Relaxed point defects in Li2ZnSnSe2S2 (P21)

Each is one defect in a periodic cell, named by the atoms that it adds and removes. Nearby atoms may have rearranged, and its site needn't be the most stable one. Unless it was free, the lattice is the bulk crystal's, which may come from another functional.

Se in place of one Sn atom (Li12S12Se13Sn5Zn6, charge +1, atomic moments summing to 0.7 μB), loosely relaxed in r2SCAN:
48
Lattice="6.9023 -6.5336 0.001 -0.0414 -6.5336 8.2151 -6.8609 -6.5336 -8.2161" pbc="T T T"
S -1.117 -10.43 -6.25
S -5.603 -7.231 -6.246
Li -0.967 -12.875 -6.086
Se -2.227 -13.77 -4.096
Se 2.23 -10.494 -4.127
Se -4.634 -10.44 -4.115
Li -2.181 -9.845 -4.112
Li -4.689 -6.498 -4.073
Se -2.037 -7.123 -3.897
Li -5.929 -9.625 -2.128
Li 0.973 -9.618 -2.14
S 1.13 -13.734 -1.981
Sn -1.158 -12.945 -2.025
S -1.245 -10.52 -1.969
S 1.103 -7.112 -1.985
S -1.25 -4.003 -2.009
Se -1.077 -6.344 -1.934
Zn 2.166 -13.031 -0.057
Se -4.584 -10.575 -0.105
Se 2.329 -10.541 -0.108
Se 2.324 -4.012 -0.079
Zn -2.208 -16.317 0.004
Zn -4.7 -13.066 -0.022
Zn -2.226 -9.828 -0.008
Zn 4.694 -9.807 0.028
Zn 2.199 -6.482 0.022
Se -2.334 -13.826 0.091
Se -2.399 -7.345 0.15
Se 4.547 -7.312 0.078
S 1.273 -13.796 1.93
S -1.14 -10.461 1.932
Sn 1.144 -16.221 1.992
Sn 1.148 -9.662 2.011
S 1.224 -7.238 1.963
S -1.144 -3.943 1.957
Sn 1.134 -3.119 2.022
Li -0.934 -12.861 2.063
Li -1.031 -6.377 2.174
Li 2.229 -13.045 4.044
Li -2.268 -9.878 4.013
Se 2.205 -10.523 4.071
Li 4.638 -9.779 4.082
Li 2.211 -6.471 4.122
Se 4.63 -13.862 4.185
Li 1.007 -9.602 6.068
Sn 5.717 -12.934 6.205
S 5.588 -10.523 6.241
S 1.099 -7.185 6.248

Li in place of one S atom (Li13S11Se12Sn6Zn6, charge +1), loosely relaxed in r2SCAN:
48
Lattice="6.9023 -6.5336 0.001 -0.0414 -6.5336 8.2151 -6.8609 -6.5336 -8.2161" pbc="T T T"
S -1.105 -10.391 -6.202
S -5.733 -7.146 -6.237
Li -1.129 -12.836 -6.094
Se 2.359 -10.489 -4.161
Se -2.386 -13.756 -4.108
Se -4.569 -10.281 -4.092
Li -2.128 -9.479 -4.123
Li -4.464 -6.586 -4.129
Se -1.872 -6.953 -3.85
Li 3.481 -8.992 -2.277
Li 0.986 -10.95 -2.15
Li 0.956 -16.032 -2.129
S 1.028 -13.526 -2.036
Sn -1.36 -12.913 -2.029
S -1.326 -10.495 -2.019
S -1.248 -3.883 -1.812
Sn -0.572 -6.343 -1.715
Zn 2.234 -13.063 -0.102
Se -4.589 -10.496 -0.098
Se 2.268 -3.914 -0.057
Zn -4.777 -12.982 0.015
Se 2.395 -10.507 -0.045
Zn -2.234 -9.672 -0.046
Se 4.273 -7.24 -0.016
Zn 1.842 -6.342 -0.048
Zn -2.226 -16.287 0.061
Se -2.426 -13.798 0.121
Se -2.344 -7.235 0.075
Zn 4.774 -9.752 0.188
S -1.126 -10.513 1.805
S 1.224 -13.761 1.86
Sn 1.153 -16.169 2.006
Sn 1.084 -9.613 1.99
S 1.119 -7.186 1.972
Li -0.987 -12.914 2.122
S -1.155 -3.904 2.119
Sn 1.111 -3.036 2.079
Li -1.169 -6.405 2.178
Li 2.482 -12.835 3.627
Li -1.997 -10.408 4.029
Se 2.084 -10.459 4.111
Li 2.12 -6.304 4.122
Se 4.603 -13.965 4.247
Li 4.524 -9.718 4.164
Li 0.893 -9.451 6.125
Sn 5.653 -12.861 6.235
S 5.549 -10.447 6.266
S 1.044 -7.057 6.256

Li in place of one S atom (Li13S11Se12Sn6Zn6, charge +3), loosely relaxed in r2SCAN:
48
Lattice="6.9023 -6.5336 0.001 -0.0414 -6.5336 8.2151 -6.8609 -6.5336 -8.2161" pbc="T T T"
S -5.643 -7.207 -6.253
S -1.095 -10.443 -6.206
Li -0.954 -12.87 -6.049
Se -2.31 -13.784 -4.16
Se -2.113 -7.299 -4.19
Li -4.631 -6.448 -4.22
Se 2.41 -10.375 -4.136
Li -2.273 -9.903 -4.137
Se -4.692 -10.479 -4.042
Li 0.989 -10.91 -2.186
Li 3.379 -8.768 -2.213
Li 1.005 -15.977 -2.112
S 1.077 -13.487 -2.052
Sn -1.343 -12.945 -2.064
Sn -1.787 -6.239 -2.073
S -1.312 -10.521 -2.032
S -1.378 -3.907 -1.944
Se -4.615 -10.528 -0.084
Se 2.378 -10.476 -0.058
Zn -2.267 -9.823 -0.081
Zn -4.713 -13.022 0.003
Zn 2.064 -13.019 -0.027
Se 4.618 -7.317 0.048
Se 2.34 -3.963 -0.015
Zn -2.178 -16.255 0.073
Se -2.361 -13.789 0.114
Se -2.428 -7.288 0.083
Zn 4.75 -9.832 0.202
Zn 2.614 -6.215 0.657
S -1.125 -10.38 1.839
S 1.164 -13.747 1.924
Sn 1.137 -16.172 2.017
Li -1.009 -12.75 2.021
Sn 1.139 -9.6 2.021
S 1.134 -7.182 2.004
S -1.137 -3.935 2.086
Sn 1.136 -3.082 2.116
Li -1.095 -6.334 2.17
Li 2.501 -12.793 3.606
Li -2.051 -9.791 3.901
Se 2.14 -10.457 4.119
Li 4.591 -9.748 4.151
Li 2.146 -6.489 4.17
Se 4.635 -13.812 4.276
Li 0.935 -9.608 6.127
Sn 5.819 -12.78 6.23
S 5.615 -10.399 6.286
S 1.111 -7.196 6.284

Li in place of one S atom (Li13S11Se12Sn6Zn6, charge -1), loosely relaxed in r2SCAN:
48
Lattice="6.9023 -6.5336 0.001 -0.0414 -6.5336 8.2151 -6.8609 -6.5336 -8.2161" pbc="T T T"
S -1.051 -10.406 -6.153
S -5.618 -7.196 -6.11
Li -0.99 -12.861 -5.909
Se 2.477 -10.314 -4.306
Se -4.566 -10.433 -4.053
Li -2.136 -9.555 -4.06
Se -2.309 -13.932 -4.012
Li -4.456 -6.467 -3.966
Se -1.933 -7.04 -3.898
S -1.113 -10.646 -2.051
Li -5.916 -9.749 -2.084
Li 1.169 -9.73 -2.114
S 1.115 -13.904 -2.021
Sn -1.14 -13.067 -2.015
S 1.24 -7.393 -1.711
Sn -0.851 -5.968 -1.693
Se 3.081 -10.979 -1.134
Zn 2.414 -13.108 -0.217
Se -4.467 -10.625 -0.145
Zn -1.984 -9.904 -0.064
Se -2.351 -13.83 0.142
Zn -4.745 -13.075 0.085
Se 2.247 -4.005 0.087
Zn -2.276 -16.314 0.162
Se -2.223 -7.5 0.151
Zn 2.132 -6.547 0.208
Se 4.533 -7.27 0.307
Zn 3.975 -9.71 0.627
S 1.395 -13.734 1.825
Sn 1.199 -16.151 1.872
S -0.87 -10.503 1.883
Li -0.85 -12.958 2.099
S 5.643 -10.404 2.135
Sn 1.567 -9.591 2.094
Li -1.048 -6.259 2.146
S 1.144 -7.117 2.209
Sn 1.047 -3.094 2.175
Li -2.5 -8.79 2.593
Li -2.032 -11.158 3.927
Se 4.546 -13.469 4.226
Li 2.173 -6.446 4.256
Li 2.026 -13.092 4.36
Li 4.386 -10.039 4.353
Se 1.837 -10.551 4.45
Sn 5.615 -12.961 6.384
S 5.592 -10.538 6.444
Li 0.819 -9.597 6.407
S 1.001 -7.221 6.381

Li in place of one S atom (Li13S11Se12Sn6Zn6, charge +2, atomic moments summing to 0.6 μB), relaxed in r2SCAN:
48
Lattice="6.9023 -6.5336 0.001 -0.0414 -6.5336 8.2151 -6.8609 -6.5336 -8.2161" pbc="T T T"
S -1.116 -10.381 -6.22
S -5.664 -7.181 -6.234
Li -0.969 -12.801 -6.031
Se -2.353 -13.763 -4.176
Li -2.216 -9.535 -4.185
Se -4.611 -10.359 -4.064
Se 2.298 -10.435 -4.144
Se -2.121 -6.962 -4.117
Li -4.657 -6.519 -4.12
Li 3.453 -8.984 -2.324
Li 0.964 -15.998 -2.12
Sn -1.399 -12.892 -2.081
Li 0.936 -10.895 -2.139
S -1.375 -10.467 -2.063
S 0.994 -13.488 -2.027
Sn -1.039 -6.349 -1.944
S -1.315 -3.884 -1.893
Zn 2.134 -13.006 -0.079
Se -4.615 -10.501 -0.089
Se 2.389 -10.459 -0.053
Zn -2.263 -9.706 -0.075
Zn -2.211 -16.25 0.042
Zn -4.757 -12.984 0.013
Se 2.306 -3.97 -0.023
Se -2.411 -13.78 0.08
Se -2.434 -7.25 0.055
Se 4.625 -7.301 0.108
Zn 4.786 -9.854 0.191
Zn 2.574 -6.241 0.641
S -1.113 -10.446 1.785
S 1.222 -13.726 1.904
Sn 1.128 -16.138 1.995
Li -0.983 -12.841 1.987
Sn 1.119 -9.616 2.026
S 1.097 -7.187 2.017
S -1.14 -3.956 2.115
Sn 1.115 -3.061 2.108
Li -1.183 -6.405 2.154
Li 2.508 -12.845 3.67
Li -2.101 -10.504 3.939
Se 2.116 -10.477 4.129
Li 4.553 -9.728 4.147
Li 2.123 -6.377 4.165
Se 4.631 -13.948 4.28
Li 0.879 -9.516 6.097
Sn 5.741 -12.829 6.218
S 5.574 -10.43 6.262
S 1.093 -7.12 6.27

Li in place of one Se atom (Li13S12Se11Sn6Zn6, charge +3), loosely relaxed in r2SCAN:
48
Lattice="6.9023 -6.5336 0.001 -0.0414 -6.5336 8.2151 -6.8609 -6.5336 -8.2161" pbc="T T T"
S -1.169 -10.524 -6.285
S -5.684 -7.151 -6.288
Li -1.086 -12.972 -5.932
Se 2.37 -10.25 -4.205
Li -2.206 -9.647 -4.182
Se -2.042 -7.061 -4.158
Li -4.609 -6.41 -4.154
Se -4.613 -10.358 -4.101
Se -2.327 -13.896 -3.979
Li -5.883 -9.476 -2.164
Sn -1.152 -12.911 -2.057
S -1.234 -10.489 -2.069
Li 1.027 -9.632 -2.121
S 1.16 -13.612 -2.05
Sn -1.066 -6.397 -1.951
S -1.276 -3.985 -1.955
S 1.19 -7.206 -1.831
Se -4.574 -10.566 -0.156
Zn 2.168 -12.967 -0.11
Se 2.317 -10.499 -0.062
Zn -2.191 -9.803 -0.132
Se 2.291 -3.936 -0.061
Zn -2.291 -16.209 0.05
Zn -4.555 -13.054 0.039
Se -2.394 -7.304 0.038
Se -2.226 -13.754 0.144
Zn 4.702 -9.887 0.051
Se 4.493 -7.348 0.128
Zn 2.176 -6.376 0.087
Li -0.813 -6.2 1.684
Sn 1.047 -16.285 1.918
S 1.446 -13.864 1.907
S -1.19 -10.28 1.934
Li -0.783 -12.77 2.008
Sn 1.169 -9.606 2.045
S -1.146 -3.905 2.008
S 1.282 -7.189 2.062
Sn 1.132 -3.045 2.06
Li -3.11 -8.642 2.511
Li -2.183 -11.015 4.033
Li 1.619 -13.029 4.148
Se 2.133 -10.595 4.105
Li 4.568 -9.875 4.08
Li 2.238 -6.325 4.148
Li 0.92 -9.639 6.098
S 5.616 -10.465 6.31
S 1.151 -7.185 6.273
Sn 6.073 -12.678 6.945

Li in place of one Se atom (Li13S12Se11Sn6Zn6, charge -1), relaxed in r2SCAN:
48
Lattice="6.9023 -6.5336 0.001 -0.0414 -6.5336 8.2151 -6.8609 -6.5336 -8.2161" pbc="T T T"
S -5.504 -7.191 -6.271
S -1.148 -10.413 -6.232
Li -0.865 -12.827 -6.146
Se 2.36 -10.297 -4.22
Se -2.124 -13.676 -4.147
Se -4.591 -10.384 -4.126
Li -2.162 -9.578 -4.055
Li -2.089 -4.531 -4.085
Li -4.499 -6.506 -4.036
Se -1.965 -7.014 -3.768
Li -5.969 -9.604 -2.159
Li 1.072 -9.527 -2.088
S -1.169 -3.631 -2.138
Sn -1.11 -12.877 -2.026
S 1.448 -7.157 -2.047
S 1.19 -13.665 -1.937
S -1.218 -10.442 -1.876
Sn -0.898 -6.17 -1.452
Zn -4.833 -13.091 -0.174
Zn -2.169 -16.397 -0.087
Se -2.44 -13.872 -0.068
Se -4.623 -10.607 -0.14
Se 2.447 -10.57 -0.104
Zn 4.819 -9.602 -0.105
Zn 2.394 -6.582 -0.054
Se 2.338 -4.033 -0.083
Se 4.737 -7.167 0.045
Zn 2.211 -13.074 0.098
Zn -2.258 -9.815 0.136
Se -2.725 -7.618 1.004
Li -0.808 -6.199 1.523
Sn 1.089 -16.168 1.902
S 0.861 -13.769 1.871
S 1.293 -7.278 1.92
S -1.105 -3.859 1.904
Li -1.354 -13.035 2.025
S -1.041 -10.582 1.997
Sn 1.239 -9.711 1.994
Sn 1.189 -3.082 2.001
Li 3.912 -14.817 3.475
Se 2.302 -10.63 4.038
Li 0.935 -12.781 4.06
Li 4.703 -9.699 4.115
Li 2.272 -6.428 4.089
Sn 5.516 -13.106 5.757
Li 1.082 -9.509 6.007
S 1.068 -7.125 6.082
S 5.618 -10.577 6.181

Li in place of one Sn atom (Li13S12Se12Sn5Zn6, charge -3), relaxed in r2SCAN:
48
Lattice="6.9023 -6.5336 0.001 -0.0414 -6.5336 8.2151 -6.8609 -6.5336 -8.2161" pbc="T T T"
S -1.118 -10.5 -6.255
S -5.657 -7.254 -6.24
Li -0.976 -12.896 -6.074
Li -2.264 -9.646 -4.154
Se -2.188 -13.806 -4.058
Se -4.697 -10.557 -4.12
Se 2.216 -10.533 -4.112
Se -2.184 -7.271 -4.099
Li -4.478 -6.589 -4.102
Li -5.892 -9.62 -2.093
Li 0.984 -9.488 -2.115
Li -1.084 -6.298 -2.115
Sn -1.123 -12.903 -1.988
S -1.298 -10.507 -1.964
S 1.16 -7.171 -2.009
S -1.241 -3.876 -2.003
S 1.145 -13.724 -1.941
Se 2.338 -10.577 -0.068
Zn 4.753 -9.778 -0.105
Zn 2.154 -6.629 -0.141
Se 2.327 -4.034 -0.054
Zn -2.228 -16.326 0.029
Zn 2.335 -13.125 0.019
Zn -4.704 -13.041 0.021
Se -4.576 -10.554 -0.031
Zn -2.198 -9.617 0.039
Se -2.292 -7.248 0.007
Se -2.338 -13.826 0.092
Se 4.586 -7.254 0.129
S 1.275 -7.264 1.948
S 1.183 -13.771 1.954
S -1.152 -10.478 1.954
Sn 1.128 -9.691 1.996
Li -1.02 -6.371 1.966
S -1.167 -3.901 1.95
Sn 1.12 -3.147 2.017
Sn 1.107 -16.174 2.066
Li -1.092 -12.929 2.234
Se 4.686 -13.698 4.055
Se 2.21 -10.48 4.088
Li 4.659 -9.834 4.097
Li 2.212 -6.575 4.106
Li 2.16 -13.086 4.198
Li -2.24 -9.789 4.167
Li 0.887 -9.66 6.109
Sn 5.7 -13.003 6.203
S 5.616 -10.546 6.273
S 1.125 -7.18 6.269

Li in place of one Sn atom (Li13S12Se12Sn5Zn6, charge -2, atomic moments summing to 0.6 μB), relaxed in r2SCAN:
48
Lattice="6.9023 -6.5336 0.001 -0.0414 -6.5336 8.2151 -6.8609 -6.5336 -8.2161" pbc="T T T"
S -1.136 -10.445 -6.186
S -5.629 -7.278 -6.205
Li -0.964 -12.876 -6.02
Se -4.733 -10.589 -4.135
Se 2.269 -10.542 -4.121
Se -2.223 -13.859 -4.048
Li -2.3 -9.784 -4.049
Li -4.606 -6.581 -4.036
Se -2.272 -7.342 -3.717
Li -5.916 -9.66 -2.102
Li 1.014 -9.532 -2.121
Li -0.788 -6.056 -2.095
S -1.232 -3.765 -2.053
Sn -1.179 -12.985 -1.965
S -1.265 -10.586 -1.953
S 1.244 -7.212 -2.043
S 1.089 -13.776 -1.928
Se -2.355 -7.306 -0.362
Zn 2.208 -6.624 -0.164
Se 2.343 -10.595 -0.081
Zn 4.748 -9.74 -0.131
Se 2.323 -4.039 -0.074
Zn -4.713 -13.06 0.04
Zn 2.273 -13.115 -0.01
Se -4.604 -10.569 -0.033
Zn -2.229 -9.693 -0.016
Zn -2.237 -16.34 0.058
Se 4.622 -7.231 0.128
Se -2.349 -13.834 0.177
Li -1.018 -6.384 1.777
S 1.254 -7.268 1.886
S -1.188 -3.925 1.893
S 1.22 -13.771 1.982
S -1.195 -10.416 1.951
Sn 1.121 -9.687 1.969
Sn 1.1 -3.178 1.996
Sn 1.122 -16.189 2.076
Li -1.07 -12.854 2.45
Se 4.735 -13.6 4.003
Se 2.164 -10.481 4.07
Li 4.642 -9.912 4.078
Li 2.184 -6.607 4.066
Li 2.252 -13.069 4.191
Li -2.258 -9.62 4.151
Li 0.916 -9.591 6.096
Sn 5.727 -12.979 6.191
S 5.598 -10.533 6.296
S 1.149 -7.148 6.266

Zn in place of one S atom (Li12S11Se12Sn6Zn7, charge +2), loosely relaxed in r2SCAN:
48
Lattice="6.9023 -6.5336 0.001 -0.0414 -6.5336 8.2151 -6.8609 -6.5336 -8.2161" pbc="T T T"
S -5.719 -7.251 -6.173
S -1.201 -10.444 -6.103
Li -1.036 -12.882 -5.966
Se -2.38 -13.858 -4.064
Li -2.158 -9.432 -4.055
Se -4.638 -10.263 -3.981
Li -4.599 -7.411 -3.982
Se -2.2 -6.878 -3.974
Li -2.401 -4.099 -3.977
Se 2.049 -9.568 -3.814
S 0.971 -13.516 -1.986
Sn -1.433 -12.96 -1.97
Li 0.926 -10.88 -2.008
Sn -0.591 -6.464 -1.963
Li 0.939 -16.053 -1.934
S -1.443 -10.545 -1.909
S -1.176 -3.976 -1.919
Zn 2.237 -13.104 -0.13
Zn 4.832 -9.847 0.014
Zn -2.268 -16.339 0.134
Zn -4.809 -13.06 0.073
Se -4.614 -10.563 0.099
Se 2.406 -10.571 0.09
Zn -2.25 -9.686 0.094
Se 4.652 -7.348 0.117
Se -2.347 -7.245 0.063
Se 2.281 -4.119 0.052
Se -2.461 -13.863 0.174
Zn 2.527 -6.443 0.607
S 1.174 -13.717 1.873
S -1.223 -10.45 2.022
Li -0.835 -6.482 1.992
Sn 1.013 -16.17 2.089
Li -1.106 -12.869 2.134
Li 3.633 -12.004 2.141
Sn 1.067 -9.816 2.15
S -1.192 -3.996 2.062
Sn 1.074 -3.129 2.115
S 1.304 -7.385 2.23
Zn 2.278 -13.62 3.996
Se 4.748 -13.779 4.079
Se 2.188 -10.95 4.14
Li 4.601 -9.834 4.235
Li 2.186 -6.312 4.311
Li 0.967 -9.628 6.126
Sn 5.704 -12.885 6.226
S 1.07 -7.171 6.298
S 5.567 -10.481 6.367

Zn in place of one S atom (Li12S11Se12Sn6Zn7, charge +4), loosely relaxed in r2SCAN:
48
Lattice="6.9023 -6.5336 0.001 -0.0414 -6.5336 8.2151 -6.8609 -6.5336 -8.2161" pbc="T T T"
S -1.059 -10.458 -6.189
S -5.687 -7.178 -6.216
Li -0.964 -12.862 -5.94
Se -2.108 -7.288 -4.257
Li -2.274 -9.895 -4.158
Se -2.375 -13.776 -4.133
Li -4.657 -6.646 -4.119
Se -4.693 -10.405 -3.976
Se 2.443 -10.35 -4.015
Zn 3.56 -8.696 -2.592
Sn -1.36 -12.935 -2.057
Li 0.982 -10.881 -2.059
S -1.322 -10.51 -2.06
Sn -1.796 -6.273 -2.115
Li 0.979 -15.969 -2.035
S 1.053 -13.492 -1.984
S -1.397 -3.925 -1.937
Se 4.204 -7.498 -0.467
Zn -2.248 -9.803 -0.113
Zn 2.054 -13.043 0.036
Se -4.594 -10.52 -0.017
Se 2.379 -10.548 0.029
Se -2.424 -7.288 0.049
Se 2.353 -3.936 0.036
Zn -2.161 -16.237 0.109
Se -2.369 -13.782 0.123
Zn -4.716 -12.999 0.065
Zn 4.72 -9.907 0.238
Zn 2.481 -6.215 0.599
S -1.084 -10.41 1.766
Li -1.002 -6.27 1.939
S 1.197 -13.744 2.016
Li -0.974 -12.758 1.975
Sn 1.152 -16.143 2.057
Sn 1.159 -9.608 2.071
S 1.176 -7.183 2.088
S -1.141 -3.895 2.121
Sn 1.139 -3.055 2.163
Li 2.581 -12.735 3.613
Li -1.905 -9.97 3.845
Se -2.114 -7.265 4.081
Se 2.102 -10.452 4.202
Li 4.538 -9.722 4.174
Li 2.132 -6.409 4.242
Sn 5.845 -12.741 6.161
Li 0.925 -9.583 6.195
S 5.585 -10.385 6.297
S 1.099 -7.175 6.344

Zn in place of one S atom (Li12S11Se12Sn6Zn7, charge -4), loosely relaxed in r2SCAN:
48
Lattice="6.9023 -6.5336 0.001 -0.0414 -6.5336 8.2151 -6.8609 -6.5336 -8.2161" pbc="T T T"
S -1.081 -10.456 -6.37
S -5.448 -7.19 -6.171
Li -0.728 -12.739 -5.952
Se -2.191 -13.715 -4.181
Li -2.087 -10.026 -4.21
Se -1.848 -7.569 -4.228
Se -4.586 -10.493 -4.042
Li -4.206 -6.728 -3.942
Se 3.079 -10.848 -3.322
Sn -0.882 -6.208 -2.304
Li 0.886 -16.286 -2.054
S -1.037 -10.598 -2.061
S 1.168 -13.835 -1.995
Sn -1.134 -13.046 -2.025
Li 1.279 -9.724 -1.971
S 1.38 -7.316 -1.947
Zn -2.025 -3.744 -1.929
Zn -2.228 -9.748 -0.253
Se -2.282 -7.288 -0.241
Zn -2.201 -16.404 -0.095
Zn -4.72 -12.99 -0.091
Zn 2.283 -13.024 -0.104
Se -4.551 -10.533 -0.112
Se 2.224 -4.038 -0.022
Se -2.376 -13.888 0.068
Zn 2.193 -6.623 0.089
Se 2.462 -10.496 0.185
Zn 4.872 -9.374 0.247
Se 4.417 -7.122 0.834
S -1.244 -10.528 1.743
S 1.171 -13.609 1.784
Li -1.108 -6.257 1.755
Li -1.054 -12.925 1.997
S 1.028 -7.255 2.016
Sn 0.997 -9.678 2.084
S -1.064 -3.86 2.107
Sn 1.207 -3.084 2.122
Sn 1.214 -16.107 2.255
Li -2.673 -9.432 3.299
Se 4.545 -13.609 3.613
Li 2.177 -13.025 3.983
Li 2.142 -6.551 4.139
Li 4.473 -9.781 4.151
Se 1.876 -10.458 4.284
Sn 5.341 -13.27 6.176
S 5.502 -10.585 6.154
S 1.074 -7.142 6.243
Li 0.752 -9.46 6.352

Zn in place of one S atom (Li12S11Se12Sn6Zn7, charge +1, atomic moments summing to 0.7 μB), loosely relaxed in r2SCAN:
48
Lattice="6.9023 -6.5336 0.001 -0.0414 -6.5336 8.2151 -6.8609 -6.5336 -8.2161" pbc="T T T"
S -5.726 -7.23 -6.189
S -1.191 -10.473 -6.119
Li -1.075 -12.928 -6.019
Se -2.394 -13.872 -4.055
Li -2.147 -9.476 -4.06
Se -4.651 -10.221 -4.005
Li -4.573 -7.427 -3.993
Li -2.38 -4.206 -4.021
Se -2.153 -6.95 -3.948
Se 2.09 -9.655 -3.817
S 0.988 -13.5 -1.987
Sn -1.414 -12.949 -1.988
Li 0.949 -16.027 -1.944
Li 0.95 -10.84 -1.914
S -1.441 -10.537 -1.915
Sn -0.58 -6.482 -1.898
S -1.203 -3.993 -1.925
Zn 2.225 -13.068 -0.099
Zn 4.703 -9.861 -0.033
Se 4.604 -7.329 0.021
Se 2.284 -3.969 -0.002
Zn -2.232 -16.319 0.116
Zn -4.793 -13.078 0.051
Se -4.632 -10.577 0.069
Zn -2.253 -9.7 0.119
Se -2.377 -7.258 0.081
Se -2.419 -13.847 0.179
Se 2.341 -10.578 0.218
Zn 2.511 -6.307 0.475
S 1.198 -13.765 1.901
Li -0.847 -6.345 1.926
S -1.277 -10.513 2.01
S 5.656 -10.443 2.041
Sn 1.033 -16.196 2.088
S 1.304 -7.108 2.127
Sn 1.043 -3.118 2.096
Li -1.058 -12.879 2.165
Li 3.556 -11.982 2.216
Sn 1.017 -9.694 2.416
Se -2.018 -7.315 3.998
Zn 2.39 -13.721 4.052
Li 2.176 -6.266 4.23
Li 4.514 -9.878 4.289
Se 2.227 -11.239 4.375
Li 0.946 -9.656 6.09
Sn 5.729 -12.903 6.158
S 1.107 -7.178 6.26
S 5.609 -10.49 6.357

Zn in place of one Se atom (Li12S12Se11Sn6Zn7, charge +2), loosely relaxed in r2SCAN:
48
Lattice="6.9023 -6.5336 0.001 -0.0414 -6.5336 8.2151 -6.8609 -6.5336 -8.2161" pbc="T T T"
S -0.947 -10.334 -6.264
S -5.561 -7.177 -6.225
Li -0.857 -12.767 -6.055
Se -2.244 -13.671 -4.181
Li -2.125 -9.735 -4.199
Se -2.016 -7.082 -4.183
Se -4.612 -10.246 -4.08
Se 2.471 -10.006 -4.025
Li -4.549 -7.473 -3.994
Li 0.875 -16.242 -2.051
Sn -1.174 -12.904 -2.106
S -1.214 -10.471 -2.043
Li 0.951 -9.481 -2.013
Sn -1.124 -6.312 -1.987
S -1.277 -3.809 -2.027
S 1.087 -13.752 -1.945
S 1.167 -7.048 -1.845
Zn 2.174 -12.896 -0.131
Se -4.51 -10.537 -0.056
Se 2.345 -10.432 -0.096
Zn -2.168 -9.761 -0.084
Zn -2.128 -16.329 -0.042
Se -2.361 -13.827 -0.023
Zn -4.746 -13.059 -0.045
Se -2.396 -7.247 -0.004
Se 2.377 -3.97 -0.032
Zn 4.691 -9.662 0.089
Se 4.575 -7.211 0.241
Zn 2.237 -6.426 0.154
Li -0.923 -12.814 1.82
Li -0.957 -6.277 1.809
Sn 1.253 -16.002 1.946
S 1.345 -13.603 1.902
S -1.116 -10.343 1.895
S -1.122 -3.923 1.953
Sn 1.145 -3.06 2.006
Sn 1.188 -9.598 2.055
S 1.202 -7.175 2.082
Li -2.278 -11.142 3.814
Li 1.737 -12.883 4.133
Se 2.276 -10.485 4.096
Li 4.68 -9.667 4.06
Li 2.214 -6.326 4.208
Zn 4.237 -15.115 4.964
Sn 5.537 -13.108 6.134
Li 1.061 -9.541 6.098
S 5.495 -10.661 6.159
S 1.018 -7.134 6.234

Zn in place of one Se atom (Li12S12Se11Sn6Zn7, charge +4), loosely relaxed in r2SCAN:
48
Lattice="6.9023 -6.5336 0.001 -0.0414 -6.5336 8.2151 -6.8609 -6.5336 -8.2161" pbc="T T T"
S -1.262 -10.546 -6.29
S -5.701 -7.131 -6.33
Li -1.12 -13.015 -5.936
Se 2.315 -10.467 -4.232
Li -2.178 -9.645 -4.169
Se -1.822 -7.081 -4.24
Li -4.468 -6.888 -4.173
Se -4.622 -10.174 -4.103
Se -2.357 -13.875 -3.949
Li 0.943 -15.97 -2.158
Sn -1.143 -12.892 -2.052
S -1.22 -10.466 -2.057
Li 1.035 -9.591 -2.073
S 1.179 -13.575 -1.999
Sn -0.974 -6.354 -1.993
S -1.34 -3.956 -1.972
S 1.266 -7.187 -1.826
Se -4.599 -10.605 -0.207
Zn -2.266 -9.72 -0.204
Zn 2.245 -12.96 -0.095
Se 2.263 -3.893 -0.09
Zn -2.324 -16.178 0.022
Zn -4.532 -13.1 0.003
Se 2.236 -10.487 0.016
Se -2.33 -7.246 -0.048
Zn 4.66 -9.895 0.056
Se 4.488 -7.352 0.111
Zn 2.215 -6.322 0.088
Se -2.178 -13.725 0.172
Li -0.872 -6.209 1.754
Sn 0.965 -16.464 1.863
S 1.808 -14.088 1.964
Li -0.691 -12.664 1.964
S -1.31 -10.06 1.978
S -1.19 -3.895 2.017
Sn 1.08 -3.024 2.018
Sn 1.178 -9.443 2.106
S 1.304 -7.056 2.092
Zn -3.259 -8.955 2.616
Li -2.151 -11.107 4.046
Se 2.019 -10.587 4.122
Li 4.506 -9.867 4.091
Li 1.655 -13.042 4.158
Li 2.27 -6.159 4.191
Li 0.851 -9.583 6.109
S 1.163 -7.16 6.23
S 5.581 -10.464 6.304
Sn 6.07 -12.682 6.918

Zn in place of one Se atom (Li12S12Se11Sn6Zn7, charge -2), relaxed in r2SCAN:
48
Lattice="6.9023 -6.5336 0.001 -0.0414 -6.5336 8.2151 -6.8609 -6.5336 -8.2161" pbc="T T T"
S -5.563 -7.26 -6.269
S -1.157 -10.316 -6.236
Li -0.817 -12.705 -5.967
Se 2.12 -10.633 -4.179
Se -4.618 -10.392 -4.16
Se -2.171 -13.682 -4.116
Li -2.172 -9.514 -4.087
Li -4.526 -6.7 -4.077
Se -1.992 -6.976 -3.878
S -1.562 -3.157 -2.296
Li 1.076 -9.686 -2.066
Li -5.924 -9.594 -2.128
Sn -1.141 -12.905 -2.004
S -1.242 -10.486 -1.954
S 1.608 -7.399 -1.999
S 1.154 -13.684 -1.944
Sn -0.674 -6.039 -1.733
Zn -4.774 -13.055 -0.096
Se -4.594 -10.552 -0.087
Zn 4.715 -9.512 -0.076
Se 2.285 -4.038 -0.125
Zn -2.236 -16.266 -0.05
Zn 2.307 -13.082 -0.009
Se 2.403 -10.567 -0.009
Zn -2.226 -9.769 0.035
Zn 2.331 -6.619 0.023
Se -2.382 -13.768 0.072
Se -2.335 -7.378 0.087
Se 4.663 -7.124 0.419
S 1.205 -13.76 1.93
S -1.109 -10.583 1.907
S -1.174 -3.958 1.867
Sn 1.118 -16.17 1.988
Sn 1.137 -9.694 2.043
S 1.113 -7.266 1.973
Sn 1.105 -3.152 1.96
Li -1.043 -13.009 2.114
Li -1.243 -6.491 2.141
Li -2.302 -10.986 4.032
Zn -2.496 -8.182 4.038
Li 2.168 -13.056 4.052
Se 2.194 -10.511 4.148
Li 4.668 -9.691 4.127
Li 2.215 -6.443 4.107
Sn 5.483 -12.982 6.106
Li 0.812 -9.432 6.054
S 1.086 -7.061 6.177
S 5.63 -10.376 6.261
